Relaxed surfaces of YbCl2 (P-3m1)

Miller indices refer to the conventional cell with roughly a = 4.1 Å, c = 6.2 Å. A slab's termination, or an adsorbate's site, needn't be the most stable one. Unless it was free, the lattice is the bulk crystal's, which may come from another functional.

A (0001) slab (6 Cl and 3 Yb atoms), relaxed in r2SCAN+rVV10:
9
Lattice="4.0153 0 0 -2.0077 3.4774 0 0 0 29.6698" pbc="T T F"
Cl 2.008 1.159 7.595
Yb 0 0 9.04
Cl 0 2.318 10.479
Cl 2.008 1.159 13.396
Yb 0 0 14.835
Cl 0 2.318 16.274
Cl 2.008 1.159 19.19
Yb 0 0 20.629
Cl 0 2.318 22.075

A (01-13) slab (20 Cl and 10 Yb atoms), relaxed in r2SCAN+rVV10 with the first 12 atoms held:
30
Lattice="4.0153 0 0 -2.0077 11.9247 0 0 0 31.7942" pbc="T T F"
Cl 0 10.837 12.674
Yb 2.008 9.126 13.37
Cl 0 7.416 14.067
Cl 0 1.955 14.358
Yb 2.008 0.244 15.055
Cl 2.008 10.458 15.752
Cl 2.008 4.997 16.043
Yb 0 3.286 16.739
Cl 2.008 1.575 17.436
Cl 0 8.039 17.727
Yb 2.008 6.328 18.424
Cl 0 4.617 19.121
Cl 2.008 1.59 7.686
Yb 2.008 11.811 8.602
Cl 0 10.107 8.728
Cl 0 4.777 9.268
Yb 2.008 3.072 9.971
Cl 0 1.396 10.802
Cl 2.008 7.824 10.981
Yb 0 6.113 11.662
Cl 2.008 4.398 12.357
Cl 2.008 11.057 19.438
Yb 0 9.341 20.132
Cl 2.008 7.631 20.813
Cl 2.008 2.133 20.992
Yb 0 0.457 21.823
Cl 0 10.678 22.526
Cl 0 5.348 23.066
Yb 2.008 3.643 23.192
Cl 0 1.939 24.108
